Relaxed structures: CaMgAsBr

One point defect at a time was put into CaMgAsBr: Mg vacancy; As vacancy. The perfect cell has 32 atoms. Its lattice was held, and the atoms relaxed.

A neutral Mg vacancy in CaMgAsBr (Pmm2), 32-atom cell, spin-polarized, relaxed in PBE (VASP):
{"group": "Fmm2", "cell": {"a": 18.36, "b": 19.034, "c": 12.266}, "sites": [["As", "8d", 0.1205, 0, 0.8985], ["As", "8d", 0.1422, 0, 0.4096], ["As", "16e", 0.1245, 0.2469, 0.8887], ["Br", "8c", 0, 0.1232, 0.6617], ["Br", "8c", 0, 0.1345, 0.1677], ["Br", "16e", 0.2496, 0.1238, 0.1659], ["Ca", "16e", 0.1222, 0.1255, 0.02], ["Ca", "16e", 0.126, 0.1311, 0.5169], ["Mg", "4a", 0, 0, 0.801], ["Mg", "8b", 0.25, 0.25, 0.3053], ["Mg", "8c", 0, 0.2491, 0.2987], ["Mg", "8d", 0.2403, 0, 0.8]]}

A neutral As vacancy in CaMgAsBr (Pmm2), 32-atom cell, spin-polarized, relaxed in PBE (VASP):
{"group": "Fmm2", "cell": {"a": 18.36, "b": 19.034, "c": 12.266}, "sites": [["As", "4a", 0, 0, 0.7711], ["As", "8b", 0.25, 0.25, 0.2675], ["As", "8c", 0, 0.241, 0.2707], ["As", "8d", 0.2475, 0, 0.7697], ["Br", "16e", 0.1193, 0.1213, 0.5348], ["Br", "16e", 0.1216, 0.1256, 0.0406], ["Ca", "8c", 0, 0.11, 0.3755], ["Ca", "8c", 0, 0.1293, 0.8858], ["Ca", "16e", 0.2497, 0.1249, 0.8954], ["Mg", "8d", 0.1199, 0, 0.2099], ["Mg", "8d", 0.1233, 0, 0.6778], ["Mg", "16e", 0.1246, 0.2441, 0.1797]]}
